Relaxed point defects in AlSeBr7 (Pc)

Each is one defect in a periodic cell, named by the atoms that it adds and removes. Nearby atoms may have rearranged, and its site needn't be the most stable one. Unless it was free, the lattice is the bulk crystal's, which may come from another functional.

One interstitial O atom (Al8Br56OSe8, charge -2), loosely relaxed in r2SCAN+rVV10:
73
Lattice="-13.0363 0 0.0199 -6.5181 12.9033 0.0099 2.716 0 -14.3201" pbc="T T T"
Al -10.162 0.129 -14.28
Al -3.882 6.453 -14.285
Br -10.809 4.238 -14.122
Br -1.7 7.166 -14.018
O -8.749 7.766 -13.688
Br -0.405 3.804 -12.76
Br -7.328 10.36 -12.711
Br -4.966 0.958 -12.507
Br -5.246 7.069 -12.543
Br -11.382 7.162 -12.41
Se -9.197 8.857 -12.429
Br 1.819 0.769 -12.349
Br -7.3 4.52 -12.251
Se -2.407 2.702 -12.13
Se -8.986 2.926 -11.909
Se -2.483 9.212 -11.668
Br -13.167 10.11 -11.267
Br -3.54 4.131 -10.662
Br -10.708 10.718 -10.62
Br -1.491 1.231 -10.545
Br -8.336 7.785 -10.482
Br -3.831 10.676 -10.472
Br -10.378 4.081 -10.425
Br -7.895 1.537 -10.335
Br -2.254 7.58 -10.021
Br -12.58 5.542 -8.939
Br -5.925 5.538 -8.936
Br -6.331 11.976 -8.88
Br -12.984 12.337 -8.546
Br -11.702 2.27 -7.319
Br -9.227 5.86 -7.329
Al -11.453 6.493 -7.178
Al -4.83 6.465 -7.159
Br -5.124 8.747 -7.232
Br -11.786 8.769 -7.203
Br -4.788 2.374 -7.133
Br -2.623 5.755 -7.138
Br -9.446 12.01 -7.083
Al -5.195 12.882 -7.1
Br -16.062 12.114 -7.037
Al -5.003 0.083 -6.946
Br -7.957 2.476 -5.82
Br -12.216 5.654 -5.154
Br -8.416 8.809 -5.168
Br -14.819 8.981 -5.244
Br -1.482 2.445 -5.131
Se -9.807 3.746 -5.121
Br -5.674 5.717 -5.132
Br -6.142 12.193 -5.099
Br -12.425 12.32 -4.896
Se -3.314 3.837 -4.697
Se -16.73 10.236 -4.735
Se -10.241 10.202 -4.666
Br -8.696 5.175 -3.655
Br -10.827 2.359 -3.534
Br -15.741 11.784 -3.258
Br -2.308 5.402 -3.214
Br -11.498 8.884 -3.195
Br -4.847 8.871 -3.24
Br -4.491 2.564 -3.132
Br -9.167 11.642 -3.134
Br -7.614 1.099 -1.96
Br -7.419 7.42 -1.913
Br -1.065 0.934 -1.772
Br -14.062 7.556 -1.659
Br -10.94 5.677 -1.349
Br -6.625 4.172 -0.259
Br -13.553 10.724 -0.233
Al -6.707 0.079 -0.076
Br -4.46 0.651 -0.091
Br -10.807 1.144 -0.071
Br -6.124 10.753 -0.093
Al -12.645 6.537 -0.011

One interstitial O atom (Al8Br56OSe8), loosely relaxed in r2SCAN+rVV10:
73
Lattice="-13.0363 0 0.0199 -6.5181 12.9033 0.0099 2.716 0 -14.3201" pbc="T T T"
Al -10.202 0.067 -14.276
Br -8.034 0.852 -14.256
Br -1.508 0.868 -14.289
Br -10.43 4.305 -14.236
Al -10.042 6.583 -14.224
O -10.271 7.351 -12.658
Br -4.71 0.732 -12.366
Br -4.698 7.287 -12.404
Br -13.569 10.595 -12.362
Br -6.927 10.667 -12.354
Br 1.817 0.79 -12.343
Br -7.056 4.181 -12.349
Br -0.57 4.173 -12.337
Se -8.711 9.142 -12.13
Se -2.386 9.21 -12.073
Se -2.379 2.744 -11.944
Se -8.883 2.795 -11.901
Br -11.926 7.354 -11.799
Br -10.124 10.338 -10.677
Br -3.693 4.019 -10.487
Br -10.192 4.081 -10.452
Br -14.47 7.628 -10.455
Br -7.788 7.685 -10.538
Br -3.588 10.456 -10.512
Br -7.87 1.316 -10.379
Br -1.365 1.28 -10.416
Br -12.615 11.918 -9.023
Br -6.122 11.936 -8.986
Br -6.143 5.486 -8.936
Br -12.76 5.365 -8.831
Br -5.152 2.22 -7.277
Br -11.752 8.625 -7.28
Br -5.174 8.692 -7.261
Br -11.688 2.205 -7.219
Br -9.381 12.035 -7.174
Al -11.552 12.825 -7.185
Br -9.427 5.61 -7.106
Br -2.874 5.654 -7.1
Al -11.62 6.337 -7.081
Al -5.054 6.399 -7.114
Br -15.891 12.057 -7.142
Al -18.073 12.815 -7.129
Br -8.363 8.776 -5.274
Br -8.334 2.307 -5.235
Br -1.812 2.338 -5.201
Br -6.047 5.645 -5.158
Br -14.839 8.788 -5.182
Br -12.56 12.073 -5.229
Br -6.036 12.057 -5.192
Br -12.546 5.621 -5.073
Se -10.178 3.668 -4.781
Se -3.657 3.709 -4.771
Se -10.211 10.144 -4.843
Se -16.687 10.165 -4.791
Br -11.453 8.837 -3.364
Br -4.93 8.862 -3.361
Br -11.409 2.356 -3.289
Br -4.935 2.38 -3.338
Br -9.18 5.159 -3.269
Br -9.23 11.62 -3.299
Br -15.71 11.657 -3.26
Br -2.683 5.169 -3.208
Br -7.474 7.442 -1.902
Br -0.963 0.946 -1.814
Br -7.477 0.976 -1.822
Br -14.004 7.441 -1.651
Br -10.56 7.207 -0.167
Br -12.964 10.665 -0.199
Br -6.61 4.227 -0.147
Al -6.445 6.516 -0.052
Br -6.483 10.658 -0.125
Al -6.384 0.048 -0.004
Br -4.265 7.278 -0.035

One interstitial O atom (Al8Br56OSe8, charge +2), loosely relaxed in r2SCAN+rVV10:
73
Lattice="-13.0363 0 0.0199 -6.5181 12.9033 0.0099 2.716 0 -14.3201" pbc="T T T"
Al -10.361 0.095 -14.279
Br -8.075 0.818 -14.287
Br -1.529 0.774 -14.299
Al -3.629 6.516 -14.292
Al -10.211 12.873 -14.257
Br -7.826 7.173 -14.134
Al -9.983 6.526 -14.04
Br -6.656 3.854 -12.889
Se -8.701 2.841 -12.529
Br -6.818 10.488 -12.533
Br -0.507 4.174 -12.396
Br -13.324 10.447 -12.407
Br -4.676 0.718 -12.29
Br -11.1 1.033 -12.29
Br -4.554 7.235 -12.296
Br -11.044 6.873 -12.063
Se -2.303 2.738 -11.964
Se -15.226 9.148 -11.931
Se -8.66 9.303 -11.776
Br -1.264 1.266 -10.468
Br -3.566 4.038 -10.494
Br -3.421 10.503 -10.496
Br -9.407 4.065 -10.421
Br -14.266 7.63 -10.423
Br -7.616 7.809 -10.3
Br -9.686 10.712 -10.258
Br -8.074 1.855 -9.772
Br -13.392 12.589 -9.368
Br -6.074 11.924 -9.176
Br -12.833 5.416 -8.989
Br -6.12 5.489 -9.009
O -10.583 12.045 -8.126
Al -5.382 0.079 -7.471
Br -11.801 2.241 -7.363
Br -5.17 2.338 -7.393
Br -11.752 8.675 -7.367
Br -9.513 5.56 -7.301
Al -11.697 6.37 -7.228
Br -5.294 8.686 -7.222
Al -5.222 12.85 -7.243
Al -5.137 6.391 -7.106
Br -2.969 5.612 -7.027
Br -16.113 12.048 -6.985
Br -9.093 11.999 -7.021
Br -12.774 12.08 -5.547
Br -6.489 12.104 -5.422
Br -8.479 2.251 -5.219
Br -2 2.298 -5.173
Br -12.636 5.642 -5.232
Br -6.231 5.607 -5.217
Br -8.532 8.648 -5.149
Br -15.101 8.698 -5.042
Se -10.297 3.666 -4.866
Se -3.87 3.643 -4.781
Se -10.337 10.074 -4.828
Se -16.935 10.078 -4.696
Br -11.625 2.348 -3.451
Br -5.169 2.269 -3.404
Br -11.676 8.813 -3.39
Br -9.348 5.106 -3.279
Br -5.239 8.81 -3.293
Br -15.977 11.576 -3.159
Br -9.457 11.559 -3.248
Br -2.987 5.041 -3.135
Br -1.039 1.045 -1.802
Br -7.568 0.854 -1.741
Br -7.538 7.397 -1.747
Br -13.857 6.987 -1.619
Br -6.505 4.209 -0.129
Br -12.762 4.048 -0.009
Br -4.163 7.258 -0.035
Br -13.006 10.572 -0.021
Br -6.637 10.73 -0.049

One interstitial O atom (Al8Br56OSe8, charge -1, atomic moments summing to 0.8 μB), loosely relaxed in r2SCAN+rVV10:
73
Lattice="-13.0363 0 0.0199 -6.5181 12.9033 0.0099 2.716 0 -14.3201" pbc="T T T"
Br -8.064 7.281 -14.241
Al -9.388 12.252 -13.361
Br -11.499 7.013 -12.568
Br -13.515 10.492 -12.579
Br 1.827 0.78 -12.477
Br -0.581 4.35 -12.457
Br -4.776 7.313 -12.367
Br -7.077 4.052 -12.312
O -8.33 11.271 -12.282
Br -4.426 0.654 -12.218
Se -8.868 2.565 -12.009
Se -2.335 2.857 -12.023
Se -15.399 9.229 -12.014
Se -8.809 9.694 -11.758
Br -3.691 4.099 -10.571
Br -9.38 6.966 -10.635
Br -3.483 10.655 -10.562
Br -7.808 1.073 -10.523
Br -1.2 1.499 -10.472
Br -10.228 3.674 -10.47
Br -14.417 7.766 -10.45
Br -10.567 10.359 -10.369
Br -7.08 9.329 -10.214
Br -6.112 5.538 -9.064
Br -5.965 12.331 -9.061
Br -12.726 5.529 -9.017
Br -12.835 11.834 -8.826
Br -5.126 8.829 -7.528
Br -5.297 2.201 -7.343
Al -5.03 6.529 -7.287
Br -9.389 12.099 -7.267
Br -11.797 2.493 -7.193
Br -9.477 5.701 -7.164
Br -2.868 5.77 -7.175
Al -11.672 6.424 -7.171
Br -11.788 8.72 -7.208
Al -11.542 0.212 -7.105
Br -15.884 12.371 -7.099
Al -11.576 12.825 -7.142
Br -8.332 2.594 -5.493
Br -6.091 5.942 -5.299
Br -8.249 8.761 -5.292
Br -6.103 12.284 -5.252
Br -12.673 5.674 -5.216
Br -14.804 9.081 -5.205
Br -2.158 2.219 -5.066
Br -12.411 12.102 -5.108
Se -10.206 3.841 -4.872
Se -10.092 10.134 -4.833
Se -3.926 3.711 -4.73
Se -16.609 10.475 -4.733
Br -11.319 2.426 -3.377
Br -5.45 2.448 -3.351
Br -9.21 5.291 -3.303
Br -11.326 8.819 -3.346
Br -9.082 11.599 -3.299
Br -15.487 12.16 -3.283
Br -2.907 5.142 -3.192
Br -4.731 9.194 -3.193
Br -7.596 1.188 -1.984
Br -0.894 0.915 -1.922
Br -13.974 7.347 -1.899
Br -7.59 7.505 -1.84
Br -12.935 4.125 -0.247
Br -13.234 10.655 -0.226
Br -4.156 0.789 -0.1
Br -6.671 4.264 -0.14
Al -12.882 6.417 -0.095
Br -4.351 7.322 -0.066
Br -6.622 10.617 -0.132
Br -10.706 0.721 -0.032
Al -6.542 6.557 -0.025
Al -19.42 12.9 -0.05

One interstitial O atom (Al8Br56OSe8, charge +1, atomic moments summing to 0.8 μB), loosely relaxed in r2SCAN+rVV10:
73
Lattice="-13.0363 0 0.0199 -6.5181 12.9033 0.0099 2.716 0 -14.3201" pbc="T T T"
Al -10.177 0.046 -14.258
Br -1.511 0.84 -14.304
Br -7.999 0.799 -14.237
Br -10.517 4.29 -14.193
Al -10.133 6.553 -14.23
O -10.477 7.357 -12.658
Br -4.702 0.762 -12.354
Br -0.522 4.024 -12.416
Br -6.967 4.054 -12.403
Br -4.711 7.318 -12.383
Br -13.487 10.461 -12.405
Br -6.92 10.684 -12.351
Br 1.811 0.763 -12.342
Se -2.428 9.228 -12.116
Se -8.714 9.249 -12.025
Se -8.799 2.708 -11.907
Se -2.38 2.686 -11.935
Br -11.972 7.243 -11.653
Br -10.105 10.462 -10.583
Br -3.564 10.527 -10.554
Br -3.626 4.03 -10.489
Br -7.805 7.735 -10.478
Br -7.802 1.219 -10.395
Br -1.38 1.229 -10.399
Br -9.99 4.043 -10.402
Br -14.58 7.654 -10.426
Br -12.685 5.476 -8.963
Br -6.144 5.493 -8.984
Br -12.594 11.919 -9.006
Br -6.091 11.935 -8.998
Br -11.708 2.241 -7.262
Br -5.172 2.227 -7.272
Br -11.704 8.713 -7.342
Br -5.163 8.697 -7.296
Br -9.402 5.652 -7.154
Al -5.061 6.404 -7.153
Al -11.54 12.836 -7.154
Br -2.882 5.632 -7.148
Al -11.556 6.444 -7.134
Br -15.881 12.092 -7.148
Br -9.363 12.06 -7.141
Al -18.064 12.844 -7.138
Br -8.338 8.79 -5.253
Br -8.351 2.333 -5.234
Br -1.834 2.328 -5.214
Br -6.059 5.647 -5.2
Br -12.624 5.662 -5.238
Br -14.844 8.764 -5.186
Br -12.547 12.074 -5.205
Br -6.027 12.082 -5.207
Se -10.194 3.683 -4.791
Se -3.676 3.703 -4.792
Se -16.685 10.153 -4.802
Se -10.179 10.16 -4.814
Br -11.435 8.835 -3.352
Br -4.933 8.845 -3.376
Br -11.459 2.385 -3.321
Br -4.955 2.397 -3.342
Br -9.225 5.181 -3.274
Br -15.713 11.637 -3.263
Br -9.204 11.632 -3.272
Br -2.712 5.178 -3.243
Br -7.488 7.426 -1.851
Br -0.924 0.934 -1.796
Br -7.49 0.977 -1.822
Br -14.05 7.464 -1.644
Br -6.622 4.209 -0.102
Br -6.461 10.627 -0.117
Br -13.022 10.67 -0.135
Al -6.4 0.064 -0.002
Al -6.455 6.493 -0.016
Br -10.645 7.183 -0.045
Br -4.262 7.264 0.006

One interstitial Cu atom (Al8Br56CuSe8, charge +1), loosely relaxed in r2SCAN+rVV10:
73
Lattice="-13.0363 0 0.0199 -6.5181 12.9033 0.0099 2.716 0 -14.3201" pbc="T T T"
Al -10.211 0.003 -14.293
Br -1.563 0.876 -14.301
Al -10.154 6.528 -14.293
Br -8.068 0.809 -14.193
Br -13.322 10.409 -12.584
Br -6.791 10.549 -12.562
Br -4.744 0.822 -12.371
Br -7.018 4.136 -12.385
Br -0.497 4.077 -12.427
Br -4.609 7.304 -12.364
Br 1.753 0.678 -12.288
Br -11.055 7.307 -12.277
Se -15.166 9.08 -12.099
Se -2.401 2.777 -12.006
Se -8.776 9.179 -11.97
Se -8.831 2.794 -11.858
Cu -5.263 11.541 -11.029
Br -3.636 4.121 -10.55
Br -14.212 7.598 -10.556
Br -9.892 10.596 -10.509
Br -7.839 1.287 -10.357
Br -1.477 1.293 -10.44
Br -10.127 4.086 -10.419
Br -7.689 7.777 -10.448
Br -16.247 10.488 -10.38
Br -12.701 5.461 -8.957
Br -6.179 5.511 -9.004
Br -12.685 11.947 -9.029
Br -6.396 11.861 -8.921
Br -11.817 2.224 -7.364
Br -5.251 2.27 -7.311
Br -11.774 8.704 -7.31
Br -5.22 8.703 -7.316
Br -16.031 12.071 -7.31
Br -2.92 5.634 -7.163
Al -5.093 6.407 -7.16
Al -11.663 12.879 -7.169
Al -5.14 12.859 -7.161
Br -9.446 5.656 -7.123
Al -11.627 6.417 -7.128
Br -9.481 12.113 -7.127
Br -8.444 2.31 -5.262
Br -1.898 2.33 -5.214
Br -12.633 5.666 -5.177
Br -6.11 5.656 -5.217
Br -14.912 8.761 -5.231
Br -8.442 8.816 -5.231
Br -12.682 12.12 -5.23
Br -6.117 12.106 -5.213
Se -10.263 3.705 -4.805
Se -3.738 3.712 -4.812
Se -16.747 10.13 -4.81
Se -10.287 10.184 -4.799
Br -5.026 2.399 -3.374
Br -5.014 8.84 -3.392
Br -11.521 2.397 -3.333
Br -9.259 5.172 -3.28
Br -2.767 5.179 -3.257
Br -11.556 8.875 -3.342
Br -15.78 11.615 -3.271
Br -9.316 11.661 -3.256
Br -7.558 0.956 -1.837
Br -14.004 7.447 -1.753
Br -7.489 7.438 -1.85
Br -1.03 0.971 -1.73
Br -6.6 4.219 -0.149
Br -6.483 10.617 -0.12
Br -13.006 10.689 -0.1
Al -6.45 0.087 -0.009
Br -13.087 4.243 -0.048
Al -6.432 6.504 -0.03
Br -4.214 7.235 -0.023
Br -10.683 7.28 0.017

One interstitial Cu atom (Al8Br56CuSe8, charge +3), loosely relaxed in r2SCAN+rVV10:
73
Lattice="-13.0363 0 0.0199 -6.5181 12.9033 0.0099 2.716 0 -14.3201" pbc="T T T"
Br -8.077 0.755 -14.289
Br -10.473 4.308 -14.267
Br -10.205 10.542 -14.295
Br -1.414 0.606 -14.168
Al -10.15 6.571 -14.234
Br -7.975 7.342 -14.179
Br -1.511 7.306 -14.226
Al -16.777 12.892 -14.246
Al -10.147 12.88 -14.217
Br -6.988 4.003 -12.513
Br -0.394 3.98 -12.453
Br -4.732 0.722 -12.358
Br -4.665 7.184 -12.358
Br -13.608 10.533 -12.368
Br 1.823 0.719 -12.282
Br -10.947 7.439 -12.129
Se -2.312 9.015 -12.094
Se -2.302 2.73 -11.972
Se -8.965 9.306 -12.005
Br -6.789 10.626 -12.045
Se -8.815 2.669 -11.937
Br -3.543 4.093 -10.568
Br -14.326 7.566 -10.518
Br -10.155 10.582 -10.493
Br -7.784 1.193 -10.435
Br -1.421 1.287 -10.369
Br -9.936 4.019 -10.39
Br -3.579 10.359 -10.418
Br -7.669 7.906 -10.333
Cu -5.971 9.603 -9.961
Br -6.319 5.34 -9.155
Br -12.755 5.494 -8.993
Br -12.629 11.966 -8.968
Br -6.371 11.905 -8.824
Br -5.378 8.722 -7.75
Al -5.213 6.347 -7.413
Br -11.901 2.182 -7.265
Br -5.255 2.309 -7.282
Br -3.009 5.776 -7.346
Br -11.794 8.746 -7.321
Br -9.515 5.656 -7.226
Al -11.687 6.463 -7.158
Br -15.994 12.052 -7.202
Al -5.085 0.019 -7.122
Br -9.422 12.164 -7.059
Al -18.143 12.822 -7.005
Br -6.217 5.971 -5.394
Br -8.457 2.324 -5.26
Br -1.859 2.536 -5.349
Br -12.67 5.721 -5.202
Br -14.914 8.743 -5.203
Br -8.471 8.714 -5.192
Br -12.625 12.143 -5.189
Br -6.057 12.064 -5.065
Se -10.277 3.705 -4.79
Se -3.727 3.793 -4.815
Se -10.261 10.169 -4.785
Se -16.685 10.172 -4.705
Br -4.919 2.41 -3.379
Br -11.514 2.425 -3.295
Br -9.25 5.188 -3.306
Br -2.795 5.281 -3.276
Br -11.557 8.882 -3.338
Br -4.961 8.88 -3.301
Br -15.643 11.615 -3.187
Br -9.248 11.624 -3.243
Br -7.339 0.807 -1.816
Br -1.028 0.924 -1.776
Br -7.472 7.38 -1.842
Br -14.027 7.501 -1.66
Br -6.464 4.161 -0.193
Br -6.608 10.595 -0.09
Al -6.417 6.443 -0.033

One interstitial Cu atom (Al8Br56CuSe8, charge -1), relaxed in r2SCAN+rVV10:
73
Lattice="-13.0363 0 0.0199 -6.5181 12.9033 0.0099 2.716 0 -14.3201" pbc="T T T"
Al -10.027 0.117 -14.273
Br -1.594 0.63 -14.263
Br -7.967 1.178 -14.229
Br -1.64 7.147 -14.069
Br -6.513 10.071 -13.648
Br -5.062 6.84 -12.516
Br 1.84 0.742 -12.402
Br -4.797 0.757 -12.37
Br -0.535 3.975 -12.358
Br -7.256 4.523 -12.297
Br -10.789 7.287 -12.315
Cu -10.595 9.817 -12.27
Se -2.407 2.644 -11.951
Se -8.952 2.936 -11.908
Br -13.01 10.022 -11.932
Se -8.105 10.194 -11.857
Se -2.522 9.156 -11.834
Br -3.695 3.966 -10.514
Br -7.48 8.374 -10.53
Br -3.703 10.657 -10.538
Br -1.435 1.159 -10.407
Br -7.878 1.495 -10.386
Br -10.321 4.107 -10.412
Br -2.027 7.579 -10.207
Br -10.233 10.694 -10.167
Br -6.106 5.609 -9.021
Br -6.357 11.89 -8.872
Br -12.681 5.496 -8.839
Br -13.004 12.159 -8.791
Br -11.831 2.223 -7.268
Br -5.295 2.371 -7.201
Al -5.046 6.421 -7.158
Br -5.183 8.724 -7.226
Al -5.244 0.071 -7.058
Br -9.392 5.744 -7.081
Br -2.854 5.685 -7.107
Br -11.833 8.72 -7.125
Br -16.079 12.068 -7.107
Br -9.566 12.269 -7.111
Al -5.214 12.836 -7.11
Al -11.597 6.427 -7.039
Br -8.248 9.084 -5.547
Br -8.381 2.264 -5.346
Br -1.804 2.44 -5.193
Br -6.063 5.65 -5.221
Br -14.839 8.926 -5.235
Br -6.126 12.136 -5.101
Br -12.66 12.179 -5.058
Br -12.511 5.664 -5.038
Se -10.176 3.673 -4.837
Se -3.689 3.767 -4.792
Se -16.765 10.173 -4.768
Se -10.154 10.226 -4.829
Br -11.437 2.377 -3.352
Br -4.907 2.424 -3.321
Br -9.104 5.091 -3.31
Br -4.904 8.767 -3.333
Br -9.179 11.74 -3.319
Br -2.754 5.287 -3.245
Br -10.886 8.729 -3.166
Br -15.827 11.667 -3.22
Br -7.535 0.982 -1.878
Br -7.401 7.294 -1.904
Br -0.887 0.913 -1.808
Br -14.401 7.538 -1.706
Br -10.884 6.964 -0.636
Br -6.468 4.024 -0.252
Br -13.269 10.65 -0.266
Br -5.809 10.774 -0.21
Br -13.451 4.235 -0.108
Al -13.063 6.501 -0.143
Al -6.54 0.062 -0.017
Al -6.486 6.31 -0.007

One interstitial Cu atom (Al8Br56CuSe8, charge -3), loosely relaxed in r2SCAN+rVV10:
73
Lattice="-13.0363 0 0.0199 -6.5181 12.9033 0.0099 2.716 0 -14.3201" pbc="T T T"
Br -8.145 7.093 -14.292
Br -7.889 0.838 -14.209
Al -3.695 0.177 -14.137
Br -1.532 1.03 -14.131
Br -10.395 10.795 -14.103
Br -6.66 10.534 -13.12
Br 1.852 0.753 -12.51
Br -11.446 6.851 -12.497
Br -13.312 10.375 -12.53
Br -0.511 4.435 -12.378
Br -4.735 7.317 -12.385
Br -4.668 0.968 -12.183
Br -7.111 4.168 -12.206
Se -8.939 2.707 -11.972
Se -15.289 9.219 -12.017
Se -2.305 2.958 -11.944
Se -8.444 9.928 -11.617
Br -3.428 10.648 -10.616
Br -10.259 3.943 -10.491
Br -3.593 4.253 -10.464
Br -7.953 1.191 -10.416
Br -1.255 1.487 -10.436
Br -14.408 7.742 -10.413
Br -7.183 8.689 -10.076
Br -10.713 9.283 -10.03
Br -6.209 12.076 -9.134
Br -6.079 5.637 -8.961
Br -13.003 11.947 -9
Br -12.754 5.508 -8.913
Cu -9.76 9.351 -7.934
Br -5.253 2.326 -7.536
Br -9.633 12.148 -7.491
Al -5.26 0.034 -7.309
Br -11.722 2.276 -7.281
Br -4.79 8.7 -7.315
Br -9.494 5.613 -7.205
Al -5.253 12.87 -7.195
Al -4.961 6.414 -7.123
Br -16.128 12.076 -7.116
Br -2.814 5.54 -7.047
Al -11.673 6.303 -7.031
Br -12.023 8.617 -6.86
Br -8.319 8.882 -6.204
Br -14.588 8.983 -5.388
Br -6.409 12.185 -5.329
Br -12.753 12.403 -5.289
Br -8.324 2.016 -5.18
Br -6.062 5.658 -5.227
Br -2.04 2.083 -5.147
Br -12.555 5.411 -5.096
Se -10.106 3.518 -4.813
Se -3.761 3.651 -4.788
Se -16.705 10.079 -4.735
Se -9.58 10.302 -4.119
Br -11.486 2.238 -3.4
Br -10.834 8.472 -3.402
Br -4.927 8.67 -3.4
Br -5.086 2.468 -3.275
Br -9.143 5 -3.275
Br -2.666 5.139 -3.29
Br -15.836 11.552 -3.129
Br -10.361 11.854 -2.446
Br -0.745 0.787 -1.969
Br -14.062 7.291 -1.91
Br -7.596 7.417 -1.875
Br -7.467 1.002 -1.701
Br -13.055 4.024 -0.334
Br -6.155 10.624 -0.257
Al -12.762 0.01 -0.054
Br -6.641 4.264 -0.104
Al -12.986 6.322 -0.083
Br -4.321 7.28 -0.055
Al -6.522 6.565 -0.033

One interstitial Cu atom (Al8Br56CuSe8, charge -2, atomic moments summing to 0.8 μB), loosely relaxed in r2SCAN+rVV10:
73
Lattice="-13.0363 0 0.0199 -6.5181 12.9033 0.0099 2.716 0 -14.3201" pbc="T T T"
Br -8.136 7.164 -14.278
Br -7.89 0.859 -14.21
Al -3.693 0.158 -14.119
Br -1.528 1.002 -14.149
Br -10.381 10.775 -14.065
Br -6.642 10.491 -13.126
Br 1.863 0.771 -12.513
Br -11.462 6.879 -12.494
Br -13.338 10.377 -12.52
Br -0.513 4.422 -12.384
Br -4.738 7.292 -12.422
Br -4.668 0.963 -12.177
Br -7.092 4.191 -12.242
Se -8.915 2.743 -11.976
Se -2.302 2.956 -11.953
Se -15.302 9.201 -12.028
Se -8.395 9.961 -11.598
Br -3.45 10.634 -10.633
Br -10.262 3.959 -10.507
Br -3.578 4.259 -10.475
Br -7.966 1.203 -10.444
Br -1.251 1.511 -10.419
Br -14.425 7.731 -10.414
Br -7.161 8.639 -10.124
Br -10.632 9.377 -10.048
Br -6.216 12.044 -9.092
Br -6.071 5.639 -8.969
Br -13.016 11.901 -9.012
Br -12.761 5.45 -8.921
Cu -9.821 9.59 -7.883
Br -5.221 2.264 -7.531
Br -9.625 12.09 -7.51
Br -4.8 8.712 -7.32
Al -11.815 12.879 -7.303
Br -11.768 2.238 -7.248
Br -9.483 5.597 -7.207
Al -5.233 12.842 -7.175
Al -11.672 6.265 -7.058
Al -4.961 6.416 -7.127
Br -16.093 12.072 -7.113
Br -2.816 5.551 -7.04
Br -12.079 8.557 -6.954
Br -8.339 8.898 -6.235
Br -6.303 12.069 -5.276
Br -12.736 12.326 -5.284
Br -8.342 2.054 -5.163
Br -2.036 2.122 -5.159
Br -6.053 5.673 -5.222
Br -14.762 8.998 -5.224
Br -12.56 5.412 -5.099
Se -10.13 3.532 -4.8
Se -3.772 3.659 -4.779
Se -16.753 10.149 -4.772
Se -9.511 10.244 -4.039
Br -11.473 2.24 -3.365
Br -10.892 8.475 -3.447
Br -4.958 8.73 -3.419
Br -5.097 2.45 -3.29
Br -9.142 4.994 -3.261
Br -2.688 5.146 -3.281
Br -15.898 11.634 -3.153
Br -10.301 11.816 -2.419
Br -0.74 0.822 -1.965
Br -14.047 7.294 -1.909
Br -7.57 7.408 -1.905
Br -7.458 0.951 -1.701
Br -13.009 4.061 -0.3
Br -6.183 10.634 -0.264
Br -6.604 4.241 -0.151
Al -12.757 0.026 -0.057
Al -12.972 6.363 -0.06
Al -6.498 6.541 -0.06
Br -4.308 7.285 -0.084

One interstitial Cu atom (Al8Br56CuSe8, atomic moments summing to 0.8 μB), loosely relaxed in r2SCAN+rVV10:
73
Lattice="-13.0363 0 0.0199 -6.5181 12.9033 0.0099 2.716 0 -14.3201" pbc="T T T"
Al -10.149 0.056 -14.265
Al -3.811 0.093 -14.307
Br -1.609 0.732 -14.26
Al -3.659 6.471 -14.306
Br -1.458 7.181 -14.281
Br -8.03 0.981 -14.203
Br -6.662 10.172 -13.482
Br -0.566 4.008 -12.399
Br -11.051 7.316 -12.401
Cu -10.612 9.773 -12.363
Br -13.31 10.516 -12.353
Br -4.785 0.623 -12.286
Br 1.797 0.68 -12.338
Br -7.238 4.284 -12.34
Br -4.547 7.262 -12.308
Se -15.253 9.109 -11.978
Se -2.42 2.692 -11.9
Se -9.004 2.808 -11.915
Se -8.21 10.168 -11.676
Br -7.539 8.229 -10.578
Br -10.313 4.078 -10.452
Br -3.415 10.476 -10.542
Br -1.408 1.205 -10.386
Br -7.949 1.389 -10.351
Br -3.676 4.02 -10.448
Br -14.261 7.643 -10.434
Br -10.428 10.276 -10.096
Br -6.171 5.614 -9.041
Br -6.227 11.92 -8.987
Br -12.75 5.491 -8.848
Br -12.977 12.117 -8.8
Br -11.786 2.259 -7.283
Br -5.22 8.74 -7.255
Br -5.302 2.336 -7.196
Al -5.109 6.434 -7.163
Al -5.174 12.87 -7.158
Br -9.458 5.709 -7.099
Br -2.925 5.691 -7.122
Br -11.9 8.688 -7.05
Br -16.043 12.089 -7.124
Br -9.558 12.192 -7.145
Al -5.222 0.037 -7.048
Al -11.652 6.4 -7.01
Br -8.235 9.042 -5.522
Br -8.367 2.295 -5.287
Br -14.848 8.961 -5.28
Br -1.89 2.398 -5.175
Br -6.129 5.664 -5.23
Br -6.146 12.165 -5.183
Br -12.57 5.59 -5.042
Br -12.629 12.176 -5.036
Se -10.189 3.669 -4.794
Se -3.745 3.772 -4.785
Se -16.769 10.198 -4.793
Se -10.121 10.197 -4.788
Br -4.904 8.796 -3.359
Br -11.44 2.355 -3.32
Br -4.974 2.486 -3.272
Br -9.166 5.105 -3.257
Br -2.773 5.302 -3.284
Br -9.134 11.726 -3.302
Br -15.848 11.689 -3.231
Br -10.874 8.717 -3.135
Br -14.202 7.524 -1.855
Br -0.974 0.947 -1.767
Br -7.598 1.033 -1.781
Br -7.439 7.403 -1.802
Br -10.826 6.994 -0.392
Br -13.167 10.655 -0.278
Br -6.129 10.688 -0.26
Al -13.038 6.496 -0.157
Br -13.448 4.234 -0.118
Br -6.628 4.191 -0.071
